Relaxed structures from a DFT study of the reaction N-H* + AlMe2(OiPr) → N-AlMe(OiPr)* + CH4 (first ligand exchange) on Si(100)-(2×1), with one NH2 and one H on each dimer, and every NH2 on the same side of the row

They can include metastable forms, forms that only their symmetry keeps from distorting, and reference structures, such as a clean host or a free molecule. Many lattices were held, and may come from another functional. Learned potentials proposed many of the starting structures, and made any amorphous part.

A slab (1 Al, 5 C, 41 H, 4 N, 1 O and 56 Si atoms), relaxed in r2SCAN+rVV10 with the first 32 atoms held:
108
Lattice="10.8715 0 0 0 10.8715 0 0 0 27.5" pbc="T T F"
H 0.806 0.806 6.006
H 6.239 0.804 6
H 1.912 1.912 6.006
H 7.35 1.914 6
H 3.524 3.524 6.006
H 8.957 3.522 6
H 4.63 4.63 6.006
H 10.068 4.632 6
H 0.804 6.239 6
H 6.242 6.242 6.006
H 7.348 7.348 6.006
H 1.914 7.35 6
H 3.522 8.957 6
H 8.959 8.959 6.006
H 4.632 10.068 6
H 10.066 10.066 6.006
Si 0 0 6.928
Si 5.436 0 6.928
Si 2.718 2.718 6.928
Si 8.154 2.718 6.928
Si 0 5.436 6.928
Si 5.436 5.436 6.928
Si 2.718 8.154 6.928
Si 8.154 8.154 6.928
Si 4.077 1.359 8.287
Si 9.513 1.359 8.287
Si 1.359 4.077 8.287
Si 6.795 4.077 8.287
Si 4.077 6.795 8.287
Si 9.513 6.795 8.287
Si 1.359 9.513 8.287
Si 6.795 9.513 8.287
Si 8.133 0.025 9.644
Si 5.466 2.698 9.64
Si 10.847 2.738 9.641
Si 8.172 5.409 9.641
Si 2.696 5.463 9.641
Si 0.024 8.14 9.644
Si 5.41 8.176 9.642
Si 2.737 10.843 9.642
Si 1.349 1.348 10.915
Si 4.092 4.09 10.908
Si 6.786 6.787 10.914
Si 9.52 9.525 10.925
Si 6.798 1.361 11.082
Si 9.504 4.066 11.076
Si 1.364 6.807 11.078
Si 4.07 9.507 11.082
Si 2.745 2.7 12.189
Si 8.166 8.137 12.206
Si 10.865 0.013 12.272
Si 5.431 5.442 12.258
Si -0.001 5.435 12.447
Si 8.158 2.708 12.497
Si 2.72 8.153 12.502
Si 5.439 10.863 12.465
Si 1.449 3.991 13.636
Si 4.004 1.423 13.704
Si 6.728 4.15 13.732
Si 9.441 6.854 13.701
Si 6.874 9.417 13.673
Si 1.284 9.588 13.748
Si 9.552 1.266 13.792
Si 4.141 6.717 13.771
Si 0.529 2.229 14.895
Si 4.931 3.206 14.926
Si 3.198 4.88 14.948
Si 7.644 5.955 14.929
Si 10.357 8.638 14.932
Si 2.223 0.517 14.953
Si 5.933 7.689 14.963
Si 8.609 10.3 14.994
H 2.632 0.203 16.347
H 5.276 2.834 16.335
H 8.049 5.582 16.322
H 10.733 8.201 16.309
H 10.383 3.711 16.377
N 0.19 2.96 16.537
N 5.502 8.329 16.509
N 2.642 5.065 16.606
N 8.049 10.482 16.62
H 7.293 0.274 16.755
H 1.048 3.463 16.812
H 2.046 5.862 16.806
H 8.038 2.568 16.911
H 6.225 8.875 16.97
H 5.002 7.755 17.174
H 3.341 4.991 17.335
H 8.808 10.703 17.275
H 1.426 9.242 17.774
C 8.392 2.655 17.949
O 10.527 0.356 17.973
Al 10.275 2.085 18.171
H 8.253 3.707 18.233
H 9.826 8.669 18.404
H 7.692 2.079 18.566
H 2.205 10.612 18.581
C 1.471 9.813 18.708
C 0.102 10.389 19.034
C 9.95 9.293 19.294
H 1.815 9.152 19.509
H 8.976 9.725 19.542
H 1.504 2.537 19.629
C 0.459 2.875 19.632
H 0.483 3.971 19.566
H 0.202 0.116 19.955
H 10.265 8.656 20.125
H 0.061 2.643 20.627

A slab (1 Al, 5 C, 41 H, 4 N, 1 O and 56 Si atoms), relaxed in r2SCAN+rVV10 with the first 32 atoms held:
108
Lattice="10.8715 0 0 0 10.8715 0 0 0 27.5" pbc="T T F"
H 0.806 0.806 6.006
H 6.239 0.804 6
H 1.912 1.912 6.006
H 7.35 1.914 6
H 3.524 3.524 6.006
H 8.957 3.522 6
H 4.63 4.63 6.006
H 10.068 4.632 6
H 0.804 6.239 6
H 6.242 6.242 6.006
H 7.348 7.348 6.006
H 1.914 7.35 6
H 3.522 8.957 6
H 8.959 8.959 6.006
H 4.632 10.068 6
H 10.066 10.066 6.006
Si 0 0 6.928
Si 5.436 0 6.928
Si 2.718 2.718 6.928
Si 8.154 2.718 6.928
Si 0 5.436 6.928
Si 5.436 5.436 6.928
Si 2.718 8.154 6.928
Si 8.154 8.154 6.928
Si 4.077 1.359 8.287
Si 9.513 1.359 8.287
Si 1.359 4.077 8.287
Si 6.795 4.077 8.287
Si 4.077 6.795 8.287
Si 9.513 6.795 8.287
Si 1.359 9.513 8.287
Si 6.795 9.513 8.287
Si 8.132 0.025 9.643
Si 5.463 2.697 9.641
Si 10.846 2.74 9.644
Si 8.176 5.408 9.64
Si 2.695 5.46 9.64
Si 0.023 8.137 9.643
Si 5.411 8.177 9.642
Si 2.736 10.848 9.642
Si 1.353 1.355 10.919
Si 4.085 4.084 10.912
Si 6.793 6.789 10.91
Si 9.521 9.526 10.922
Si 6.802 1.365 11.08
Si 9.504 4.07 11.083
Si 1.359 6.797 11.075
Si 4.072 9.513 11.078
Si 2.734 2.709 12.212
Si 5.439 5.437 12.244
Si 8.167 8.141 12.21
Si 10.868 0.013 12.262
Si 5.441 0 12.463
Si 8.162 2.706 12.5
Si 0.001 5.431 12.463
Si 2.719 8.147 12.48
Si 4.003 1.42 13.711
Si 1.438 3.991 13.679
Si 6.724 4.148 13.733
Si 4.15 6.724 13.736
Si 9.438 6.855 13.71
Si 6.876 9.429 13.675
Si 1.287 9.575 13.728
Si 9.589 1.288 13.782
Si 2.21 0.502 14.923
Si 4.911 3.223 14.925
Si 3.197 4.925 14.946
Si 7.634 5.958 14.929
Si 5.93 7.692 14.945
Si 10.353 8.65 14.925
Si 0.534 2.243 14.978
Si 8.622 10.338 14.966
H 2.602 0.161 16.327
H 5.253 2.853 16.337
H 8.018 5.597 16.332
H 10.729 8.235 16.313
N 5.481 8.318 16.5
N 0.289 2.822 16.598
N 2.688 5.257 16.595
N 8.057 10.584 16.597
H 7.284 0.364 16.691
H 0.669 3.764 16.692
H 2.222 6.142 16.759
H 6.196 8.87 16.965
H 8.376 2.893 17.235
H 5.012 7.711 17.159
H 3.364 5.091 17.329
H 8.792 10.826 17.261
H 1.292 9.123 17.979
O 10.563 0.357 18.169
Al 0.116 2.016 18.173
H 6.891 2.962 18.205
C 7.979 2.912 18.251
H 9.634 8.73 18.393
H 8.262 2.003 18.79
H 8.36 3.79 18.774
C 1.326 9.641 18.942
H 2.128 10.384 18.894
C 10.858 10.303 19.219
C 9.733 9.289 19.327
H 8.779 9.785 19.528
H 0.581 4.01 19.7
H 1.573 8.919 19.726
C 0.5 2.928 19.845
H 9.932 8.584 20.138
H 0.055 10.852 20.174
H 1.447 2.589 20.279
H 10.598 2.75 20.598

A slab (1 Al, 5 C, 41 H, 4 N, 1 O and 56 Si atoms), relaxed in r2SCAN+rVV10 with the first 32 atoms held:
108
Lattice="10.8715 0 0 0 10.8715 0 0 0 27.5" pbc="T T F"
H 0.806 0.806 6.005
H 6.239 0.804 6
H 1.912 1.912 6.005
H 7.35 1.914 6
H 3.524 3.524 6.005
H 8.957 3.522 6
H 4.63 4.63 6.005
H 10.068 4.632 6
H 0.804 6.239 6
H 6.242 6.242 6.005
H 7.348 7.348 6.005
H 1.914 7.35 6
H 3.522 8.957 6
H 8.959 8.959 6.005
H 4.632 10.068 6
H 10.066 10.066 6.005
Si 0 0 6.928
Si 5.436 0 6.928
Si 2.718 2.718 6.928
Si 8.154 2.718 6.928
Si 0 5.436 6.928
Si 5.436 5.436 6.928
Si 2.718 8.154 6.928
Si 8.154 8.154 6.928
Si 4.077 1.359 8.287
Si 9.513 1.359 8.287
Si 1.359 4.077 8.287
Si 6.795 4.077 8.287
Si 4.077 6.795 8.287
Si 9.513 6.795 8.287
Si 1.359 9.513 8.287
Si 6.795 9.513 8.287
Si 8.126 0.023 9.64
Si 5.448 2.697 9.644
Si 10.852 2.743 9.64
Si 8.181 5.417 9.64
Si 2.694 5.456 9.645
Si 0.023 8.122 9.639
Si 5.414 8.179 9.641
Si 2.745 10.853 9.642
Si 1.371 1.372 10.915
Si 4.065 4.072 10.93
Si 6.801 6.801 10.913
Si 9.503 9.498 10.902
Si 6.784 1.357 11.076
Si 9.524 4.086 11.076
Si 1.357 6.79 11.084
Si 4.079 9.515 11.079
Si 5.448 5.433 12.215
Si 8.153 8.155 12.247
Si 0.017 10.845 12.186
Si 2.703 2.728 12.275
Si 8.156 2.722 12.448
Si 0.009 5.43 12.5
Si 2.728 8.145 12.468
Si 5.435 10.866 12.49
Si 9.601 1.27 13.636
Si 4.004 1.431 13.743
Si 6.733 4.149 13.701
Si 4.18 6.728 13.696
Si 9.438 6.865 13.733
Si 1.29 9.582 13.699
Si 1.454 4.04 13.8
Si 6.879 9.45 13.75
Si 2.199 0.493 14.942
Si 0.488 2.19 14.9
Si 4.954 3.226 14.929
Si 7.637 5.939 14.936
Si 10.377 8.664 14.93
Si 8.701 10.397 14.942
Si 3.299 4.978 15.002
Si 5.94 7.665 14.975
H 2.523 0.076 16.335
H 5.391 2.852 16.308
H 8.012 5.537 16.327
H 10.758 8.319 16.335
H 9.871 3.192 16.384
N 10.625 2.517 16.541
N 8.489 0.096 16.591
N 3.143 5.503 16.638
N 5.579 8.118 16.608
H 7.738 0.764 16.733
H 10.129 1.655 16.817
H 2.528 6.292 16.806
H 5.186 9.036 16.771
H 0.178 5.545 16.916
H 5.075 7.427 17.156
H 2.902 4.742 17.285
H 8.401 10.244 17.298
H 4.365 1.309 17.781
O 2.345 3.028 17.989
C 0.078 5.193 17.954
Al 0.619 3.304 18.183
H 9.9 5.354 18.233
H 2.997 0.48 18.547
H 4.88 3.769 18.487
H 0.666 5.883 18.573
C 3.781 1.226 18.704
C 3.171 2.573 19.054
C 4.242 3.61 19.362
H 4.437 0.874 19.507
H 0.117 1.197 19.613
C 10.677 2.249 19.632
H 9.58 2.254 19.569
H 3.786 4.568 19.627
H 2.558 2.437 19.961
H 4.871 3.287 20.196
H 0.049 2.628 20.631

A slab (1 Al, 5 C, 41 H, 4 N, 1 O and 56 Si atoms), relaxed in r2SCAN+rVV10 with the first 32 atoms held:
108
Lattice="10.8715 0 0 0 10.8715 0 0 0 27.5" pbc="T T F"
H 0.806 0.806 6.005
H 6.239 0.804 6
H 1.912 1.912 6.005
H 7.35 1.914 6
H 3.524 3.524 6.005
H 8.957 3.522 6
H 4.63 4.63 6.005
H 10.068 4.632 6
H 0.804 6.239 6
H 6.242 6.242 6.005
H 7.348 7.348 6.005
H 1.914 7.35 6
H 3.522 8.957 6
H 8.959 8.959 6.005
H 4.632 10.068 6
H 10.066 10.066 6.005
Si 0 0 6.928
Si 5.436 0 6.928
Si 2.718 2.718 6.928
Si 8.154 2.718 6.928
Si 0 5.436 6.928
Si 5.436 5.436 6.928
Si 2.718 8.154 6.928
Si 8.154 8.154 6.928
Si 4.077 1.359 8.287
Si 9.513 1.359 8.287
Si 1.359 4.077 8.287
Si 6.795 4.077 8.287
Si 4.077 6.795 8.287
Si 9.513 6.795 8.287
Si 1.359 9.513 8.287
Si 6.795 9.513 8.287
Si 8.134 0.025 9.642
Si 5.463 2.699 9.64
Si 10.848 2.737 9.644
Si 8.178 5.402 9.639
Si 2.695 5.463 9.641
Si 0.027 8.135 9.642
Si 5.408 8.177 9.639
Si 2.731 10.85 9.645
Si 1.347 1.354 10.93
Si 4.083 4.084 10.911
Si 6.787 6.781 10.899
Si 9.527 9.526 10.917
Si 6.805 1.368 11.077
Si 9.511 4.066 11.085
Si 1.362 6.8 11.081
Si 4.067 9.509 11.077
Si 2.731 2.715 12.213
Si 5.436 5.439 12.243
Si 8.169 8.13 12.183
Si 10.864 0.006 12.279
Si 5.436 0.004 12.448
Si 8.163 2.707 12.505
Si 0.012 5.422 12.466
Si 2.716 8.154 12.495
Si 6.88 9.423 13.638
Si 4.006 1.427 13.7
Si 1.463 4.004 13.695
Si 6.722 4.15 13.73
Si 4.161 6.732 13.745
Si 9.441 6.857 13.686
Si 9.605 1.307 13.802
Si 1.293 9.591 13.759
Si 4.922 3.216 14.925
Si 7.656 5.95 14.925
Si 5.978 7.68 14.941
Si 10.358 8.624 14.934
Si 8.643 10.323 14.911
Si 2.228 0.529 14.954
Si 0.541 2.284 15.013
Si 3.233 4.942 14.969
H 2.696 0.152 16.322
H 5.289 2.821 16.321
H 8.044 5.61 16.328
H 10.682 8.179 16.32
H 7.332 0.569 16.505
N 0.249 2.941 16.576
H 0.145 3.947 16.609
N 2.928 5.405 16.614
N 5.764 8.267 16.583
N 7.959 10.635 16.573
H 5.001 8.924 16.717
H 2.476 6.293 16.788
H 7.339 9.838 16.793
H 0.369 10.676 16.952
H 10.453 2.503 17.224
H 7.704 3.199 17.207
H 2.557 4.699 17.239
H 5.691 7.556 17.303
C 0.028 10.56 17.988
O 8.96 1.931 18.218
C 7.969 2.931 18.249
Al 9.018 0.185 18.262
H 0.262 9.53 18.278
H 9.434 4.518 18.408
H 6.262 1.591 18.46
H 0.669 0.348 18.587
C 8.532 4.174 18.922
H 7.804 4.99 18.92
C 6.703 2.463 18.955
H 5.948 3.254 18.966
H 8.108 8.997 19.498
C 7.973 10.081 19.612
H 6.894 10.27 19.576
H 6.931 2.179 19.987
H 8.799 3.945 19.959
H 8.296 10.323 20.632

A slab (1 Al, 5 C, 41 H, 4 N, 1 O and 56 Si atoms), relaxed in r2SCAN+rVV10 with the first 32 atoms held:
108
Lattice="10.8715 0 0 0 10.8715 0 0 0 27.5" pbc="T T F"
H 0.806 0.806 6.005
H 6.239 0.804 6
H 1.912 1.912 6.005
H 7.35 1.914 6
H 3.524 3.524 6.005
H 8.957 3.522 6
H 4.63 4.63 6.005
H 10.068 4.632 6
H 0.804 6.239 6
H 6.242 6.242 6.005
H 7.348 7.348 6.005
H 1.914 7.35 6
H 3.522 8.957 6
H 8.959 8.959 6.005
H 4.632 10.068 6
H 10.066 10.066 6.005
Si 0 0 6.928
Si 5.436 0 6.928
Si 2.718 2.718 6.928
Si 8.154 2.718 6.928
Si 0 5.436 6.928
Si 5.436 5.436 6.928
Si 2.718 8.154 6.928
Si 8.154 8.154 6.928
Si 4.077 1.359 8.287
Si 9.513 1.359 8.287
Si 1.359 4.077 8.287
Si 6.795 4.077 8.287
Si 4.077 6.795 8.287
Si 9.513 6.795 8.287
Si 1.359 9.513 8.287
Si 6.795 9.513 8.287
Si 8.125 0.023 9.637
Si 5.449 2.697 9.646
Si 10.851 2.746 9.641
Si 8.179 5.418 9.642
Si 2.695 5.452 9.644
Si 0.025 8.118 9.64
Si 5.415 8.179 9.641
Si 2.745 10.853 9.641
Si 1.373 1.375 10.912
Si 4.066 4.072 10.933
Si 6.798 6.8 10.917
Si 9.501 9.497 10.897
Si 6.788 1.356 11.075
Si 9.52 4.086 11.079
Si 1.358 6.778 11.084
Si 4.08 9.514 11.079
Si 5.444 5.433 12.223
Si 8.156 8.153 12.246
Si 0.01 10.853 12.172
Si 2.71 2.721 12.278
Si 8.154 2.723 12.452
Si 0.01 5.42 12.509
Si 2.732 8.131 12.462
Si 5.438 10.869 12.488
Si 9.6 1.271 13.639
Si 6.724 4.147 13.707
Si 4.173 6.717 13.713
Si 9.442 6.865 13.737
Si 6.877 9.447 13.743
Si 1.286 9.573 13.659
Si 4.017 1.433 13.751
Si 1.449 4.014 13.807
Si 2.214 0.452 14.911
Si 0.502 2.149 14.915
Si 7.639 5.935 14.935
Si 10.38 8.68 14.911
Si 8.695 10.399 14.934
Si 4.945 3.241 14.956
Si 3.249 4.988 15.029
Si 5.948 7.663 14.976
H 5.411 2.861 16.323
H 8.008 5.536 16.331
H 10.786 8.375 16.313
H 2.534 10.857 16.289
N 8.488 0.11 16.579
N 10.735 2.412 16.599
H 10.182 3.273 16.609
N 2.944 5.615 16.605
H 2.765 6.612 16.641
N 5.635 8.139 16.615
H 7.722 0.762 16.721
H 10.062 1.65 16.784
H 5.193 9.035 16.776
H 3.213 2.376 17.06
H 2.3 5.142 17.25
H 5.242 7.443 17.238
H 8.426 10.268 17.298
H 10.146 6.386 17.506
C 2.809 2.167 18.058
H 3.011 1.11 18.261
Al 0.932 2.688 18.306
O 0.824 4.439 18.323
H 0.681 7.102 18.31
C 10.615 6.561 18.478
H 3.421 2.754 18.755
H 9.954 7.197 19.074
C 0.027 5.24 19.172
H 10.658 0.651 19.388
H 9.933 4.735 19.359
C 10.685 1.726 19.611
H 9.641 2.067 19.627
H 1.687 5.936 20.354
C 0.721 5.445 20.511
H 0.185 1.816 20.638
H 0.901 4.484 21
H 0.119 6.064 21.182

A slab (1 Al, 5 C, 41 H, 4 N, 1 O and 56 Si atoms), relaxed in r2SCAN+rVV10 with the first 32 atoms held:
108
Lattice="10.8715 0 0 0 10.8715 0 0 0 27.5" pbc="T T F"
H 0.806 0.806 6.006
H 6.239 0.804 6
H 1.912 1.912 6.006
H 7.35 1.914 6
H 3.524 3.524 6.006
H 8.957 3.522 6
H 4.63 4.63 6.006
H 10.068 4.632 6
H 0.804 6.239 6
H 6.242 6.242 6.006
H 7.348 7.348 6.006
H 1.914 7.35 6
H 3.522 8.957 6
H 8.959 8.959 6.006
H 4.632 10.068 6
H 10.066 10.066 6.006
Si 0 0 6.928
Si 5.436 0 6.928
Si 2.718 2.718 6.928
Si 8.154 2.718 6.928
Si 0 5.436 6.928
Si 5.436 5.436 6.928
Si 2.718 8.154 6.928
Si 8.154 8.154 6.928
Si 4.077 1.359 8.287
Si 9.513 1.359 8.287
Si 1.359 4.077 8.287
Si 6.795 4.077 8.287
Si 4.077 6.795 8.287
Si 9.513 6.795 8.287
Si 1.359 9.513 8.287
Si 6.795 9.513 8.287
Si 8.127 0.024 9.639
Si 5.45 2.697 9.644
Si 10.851 2.744 9.64
Si 8.177 5.421 9.642
Si 2.694 5.456 9.645
Si 0.024 8.122 9.639
Si 5.413 8.181 9.641
Si 2.748 10.85 9.64
Si 1.372 1.368 10.908
Si 4.069 4.075 10.928
Si 6.796 6.805 10.917
Si 9.505 9.5 10.902
Si 6.787 1.358 11.075
Si 9.521 4.089 11.073
Si 1.359 6.789 11.084
Si 4.079 9.513 11.081
Si 5.44 5.44 12.222
Si 8.152 8.161 12.247
Si 0.019 10.848 12.183
Si 2.711 2.719 12.261
Si 8.156 2.726 12.446
Si 0.007 5.431 12.497
Si 2.727 8.142 12.473
Si 5.438 10.868 12.488
Si 9.603 1.276 13.631
Si 4.008 1.43 13.739
Si 6.731 4.154 13.698
Si 4.17 6.725 13.717
Si 9.437 6.873 13.731
Si 1.29 9.583 13.695
Si 1.455 4.024 13.775
Si 6.879 9.453 13.752
Si 2.208 0.485 14.938
Si 0.499 2.181 14.897
Si 4.95 3.233 14.924
Si 7.638 5.942 14.935
Si 10.373 8.676 14.93
Si 8.697 10.414 14.942
Si 3.267 4.967 15.005
Si 5.942 7.669 14.98
H 2.532 0.06 16.327
H 5.42 2.858 16.289
H 8.021 5.544 16.327
H 10.754 8.32 16.333
H 10.21 3.418 16.544
N 8.469 0.161 16.572
N 10.695 2.519 16.556
N 3.011 5.458 16.641
N 5.601 8.138 16.614
H 7.632 0.719 16.716
H 9.956 1.812 16.715
H 2.477 6.303 16.804
H 5.199 9.053 16.774
H 2.69 4.694 17.245
H 5.138 7.452 17.2
H 8.527 10.352 17.322
H 4.425 1.038 17.415
O 2.482 2.839 17.765
H 4.403 3.398 18.141
H 0.744 10.763 18.201
Al 0.837 2.489 18.297
C 4.213 1.291 18.457
C 3.655 2.704 18.555
H 0.139 4.958 18.74
H 3.487 0.568 18.844
C 0.501 0.658 18.949
H 5.138 1.196 19.036
H 10.314 0.522 19.21
C 10.822 3.989 19.222
H 9.73 3.866 19.259
H 1.07 0.402 19.85
C 3.405 3.107 20.003
H 3.003 4.122 20.058
H 0.277 4.097 20.263
H 2.689 2.427 20.478
H 4.332 3.071 20.582

A slab (28 H, 4 N and 56 Si atoms), relaxed in r2SCAN+rVV10 with the first 32 atoms held:
88
Lattice="10.8715 0 0 0 10.8715 0 0 0 27.5" pbc="T T F"
H 0.806 0.806 6.006
H 6.239 0.804 6
H 1.912 1.912 6.006
H 7.35 1.914 6
H 3.524 3.524 6.006
H 8.957 3.522 6
H 4.63 4.63 6.006
H 10.068 4.632 6
H 0.804 6.239 6
H 6.242 6.242 6.006
H 7.348 7.348 6.006
H 1.914 7.35 6
H 3.522 8.957 6
H 8.959 8.959 6.006
H 4.632 10.068 6
H 10.066 10.066 6.006
Si 0 0 6.928
Si 5.436 0 6.928
Si 2.718 2.718 6.928
Si 8.154 2.718 6.928
Si 0 5.436 6.928
Si 5.436 5.436 6.928
Si 2.718 8.154 6.928
Si 8.154 8.154 6.928
Si 4.077 1.359 8.287
Si 9.513 1.359 8.287
Si 1.359 4.077 8.287
Si 6.795 4.077 8.287
Si 4.077 6.795 8.287
Si 9.513 6.795 8.287
Si 1.359 9.513 8.287
Si 6.795 9.513 8.287
Si 8.13 0.024 9.641
Si 5.457 2.7 9.642
Si 10.849 2.741 9.643
Si 8.176 5.411 9.642
Si 2.695 5.46 9.643
Si 0.026 8.131 9.641
Si 5.412 8.177 9.643
Si 2.74 10.847 9.642
Si 1.36 1.359 10.917
Si 4.078 4.082 10.921
Si 6.792 6.791 10.916
Si 9.518 9.516 10.911
Si 6.794 1.362 11.075
Si 9.514 4.077 11.08
Si 1.361 6.797 11.081
Si 4.071 9.507 11.081
Si 2.723 2.714 12.231
Si 5.434 5.44 12.246
Si 8.169 8.142 12.218
Si 0.003 10.87 12.235
Si 8.161 2.71 12.475
Si 0.009 5.431 12.477
Si 2.72 8.145 12.492
Si 5.437 10.867 12.466
Si 9.579 1.272 13.729
Si 4.003 1.417 13.719
Si 1.427 3.986 13.718
Si 6.733 4.148 13.716
Si 9.443 6.86 13.719
Si 6.872 9.427 13.686
Si 1.286 9.586 13.726
Si 4.142 6.711 13.755
Si 2.207 0.51 14.942
Si 4.941 3.212 14.92
Si 7.635 5.953 14.924
Si 10.356 8.663 14.933
Si 0.484 2.204 14.965
Si 3.212 4.89 14.968
Si 5.927 7.686 14.952
Si 8.627 10.35 14.954
H 2.578 0.142 16.342
H 5.313 2.844 16.326
H 8.016 5.575 16.323
H 10.73 8.293 16.336
N 5.477 8.31 16.504
N 0 2.537 16.607
N 2.747 5.116 16.637
N 8.088 10.64 16.593
H 7.293 0.392 16.684
H 9.967 2.978 16.728
H 2.052 5.822 16.848
H 6.181 8.856 16.99
H 4.962 7.729 17.149
H 8.806 0.069 17.244
H 0.685 3.028 17.172
H 3.482 5.139 17.331

A slab (1 Al, 4 C, 37 H, 4 N, 1 O and 56 Si atoms), relaxed in r2SCAN+rVV10 with the first 32 atoms held:
103
Lattice="10.8715 0 0 0 10.8715 0 0 0 27.5" pbc="T T F"
H 0.806 0.806 6.005
H 6.239 0.804 6
H 1.912 1.912 6.005
H 7.35 1.914 6
H 3.524 3.524 6.005
H 8.957 3.522 6
H 4.63 4.63 6.005
H 10.068 4.632 6
H 0.804 6.239 6
H 6.242 6.242 6.005
H 7.348 7.348 6.005
H 1.914 7.35 6
H 3.522 8.957 6
H 8.959 8.959 6.005
H 4.632 10.068 6
H 10.066 10.066 6.005
Si 0 0 6.928
Si 5.436 0 6.928
Si 2.718 2.718 6.928
Si 8.154 2.718 6.928
Si 0 5.436 6.928
Si 5.436 5.436 6.928
Si 2.718 8.154 6.928
Si 8.154 8.154 6.928
Si 4.077 1.359 8.287
Si 9.513 1.359 8.287
Si 1.359 4.077 8.287
Si 6.795 4.077 8.287
Si 4.077 6.795 8.287
Si 9.513 6.795 8.287
Si 1.359 9.513 8.287
Si 6.795 9.513 8.287
Si 8.131 0.024 9.639
Si 5.448 2.7 9.645
Si 10.849 2.74 9.642
Si 8.177 5.418 9.643
Si 2.695 5.459 9.644
Si 0.026 8.119 9.638
Si 5.411 8.178 9.64
Si 2.747 10.85 9.64
Si 1.371 1.364 10.912
Si 4.064 4.077 10.93
Si 6.789 6.798 10.917
Si 9.512 9.5 10.9
Si 6.791 1.362 11.071
Si 9.517 4.082 11.077
Si 1.358 6.787 11.086
Si 4.078 9.511 11.082
Si 5.443 5.429 12.236
Si 8.148 8.161 12.231
Si 0.033 10.833 12.194
Si 2.695 2.732 12.259
Si 5.438 0.007 12.477
Si 8.155 2.718 12.46
Si 0.008 5.421 12.494
Si 2.728 8.14 12.479
Si 9.642 1.29 13.628
Si 3.995 1.432 13.712
Si 6.73 4.145 13.728
Si 4.172 6.725 13.724
Si 9.432 6.868 13.702
Si 6.874 9.457 13.739
Si 1.306 9.575 13.727
Si 1.42 4.001 13.795
Si 2.206 0.515 14.934
Si 4.926 3.219 14.931
Si 7.65 5.947 14.937
Si 10.377 8.64 14.927
Si 8.732 10.395 14.871
Si 0.457 2.194 15.011
Si 3.245 4.959 14.985
Si 5.956 7.67 14.977
H 2.66 0.143 16.306
H 5.307 2.831 16.328
H 8.039 5.576 16.334
H 10.678 8.224 16.321
N 8.435 0.146 16.573
H 7.633 0.779 16.565
N 10.699 2.408 16.592
N 3.007 5.477 16.63
N 5.645 8.179 16.617
H 5.034 8.983 16.717
H 2.496 6.34 16.778
H 10.501 3.365 16.861
H 5.313 7.451 17.242
H 2.035 8.94 17.213
H 8.157 10.242 17.179
H 2.697 4.786 17.303
Al 9.904 1.095 17.617
O 0.021 10.551 17.786
C 1.764 8.98 18.273
H 1.901 0.239 18.42
H 1.046 8.178 18.475
C 1.143 10.329 18.612
H 8.099 2.502 18.821
H 2.662 8.803 18.873
C 8.919 1.844 19.139
H 8.475 1.068 19.775
H 9.559 2.449 19.791
C 0.756 10.391 20.085
H 0.342 0.499 20.339
H 10.868 9.633 20.302
H 1.623 10.208 20.727

A slab (1 Al, 4 C, 37 H, 4 N, 1 O and 56 Si atoms), relaxed in r2SCAN+rVV10 with the first 32 atoms held:
103
Lattice="10.8715 0 0 0 10.8715 0 0 0 27.5" pbc="T T F"
H 0.806 0.806 6.005
H 6.239 0.804 6
H 1.912 1.912 6.005
H 7.35 1.914 6
H 3.524 3.524 6.005
H 8.957 3.522 6
H 4.63 4.63 6.005
H 10.068 4.632 6
H 0.804 6.239 6
H 6.242 6.242 6.005
H 7.348 7.348 6.005
H 1.914 7.35 6
H 3.522 8.957 6
H 8.959 8.959 6.005
H 4.632 10.068 6
H 10.066 10.066 6.005
Si 0 0 6.928
Si 5.436 0 6.928
Si 2.718 2.718 6.928
Si 8.154 2.718 6.928
Si 0 5.436 6.928
Si 5.436 5.436 6.928
Si 2.718 8.154 6.928
Si 8.154 8.154 6.928
Si 4.077 1.359 8.287
Si 9.513 1.359 8.287
Si 1.359 4.077 8.287
Si 6.795 4.077 8.287
Si 4.077 6.795 8.287
Si 9.513 6.795 8.287
Si 1.359 9.513 8.287
Si 6.795 9.513 8.287
Si 8.129 0.024 9.639
Si 5.447 2.7 9.645
Si 10.849 2.742 9.641
Si 8.177 5.419 9.643
Si 2.695 5.458 9.644
Si 0.026 8.118 9.637
Si 5.412 8.178 9.642
Si 2.748 10.85 9.639
Si 1.372 1.365 10.908
Si 4.063 4.077 10.932
Si 6.79 6.797 10.92
Si 9.511 9.498 10.897
Si 6.789 1.362 11.071
Si 9.517 4.086 11.078
Si 1.358 6.787 11.087
Si 4.078 9.511 11.082
Si 5.44 5.43 12.238
Si 8.153 8.159 12.234
Si 0.031 10.834 12.185
Si 2.695 2.729 12.261
Si 5.436 0.007 12.478
Si 8.154 2.72 12.457
Si 0.008 5.424 12.498
Si 2.727 8.141 12.479
Si 9.642 1.291 13.618
Si 3.991 1.43 13.718
Si 6.73 4.146 13.728
Si 4.17 6.726 13.728
Si 9.436 6.872 13.715
Si 6.874 9.456 13.735
Si 1.301 9.581 13.717
Si 1.42 3.999 13.794
Si 2.198 0.511 14.936
Si 4.927 3.217 14.932
Si 7.649 5.946 14.941
Si 10.38 8.654 14.934
Si 8.726 10.405 14.867
Si 0.447 2.198 15.01
Si 3.245 4.955 14.986
Si 5.957 7.672 14.977
H 2.646 0.098 16.297
H 5.312 2.831 16.33
H 8.029 5.572 16.339
H 10.712 8.256 16.328
H 7.602 0.831 16.503
N 8.399 0.193 16.551
N 10.657 2.435 16.573
N 3.008 5.467 16.634
N 5.651 8.187 16.616
H 5.061 9.007 16.715
H 10.472 3.399 16.829
H 2.479 6.318 16.786
H 5.307 7.469 17.245
H 8.099 10.304 17.166
H 2.715 4.767 17.306
Al 9.846 1.151 17.621
H 2.152 9.143 17.749
O 10.82 10.609 17.859
H 2.387 0.78 18.411
H 0.847 8.192 18.482
C 1.547 9.014 18.653
H 8.133 2.686 18.795
C 0.788 10.299 18.951
C 8.843 1.916 19.123
C 1.742 0.574 19.27
H 1.186 1.488 19.503
H 2.207 8.744 19.483
H 8.262 1.164 19.669
H 0.163 10.123 19.845
H 9.495 2.397 19.861
H 2.371 0.334 20.132
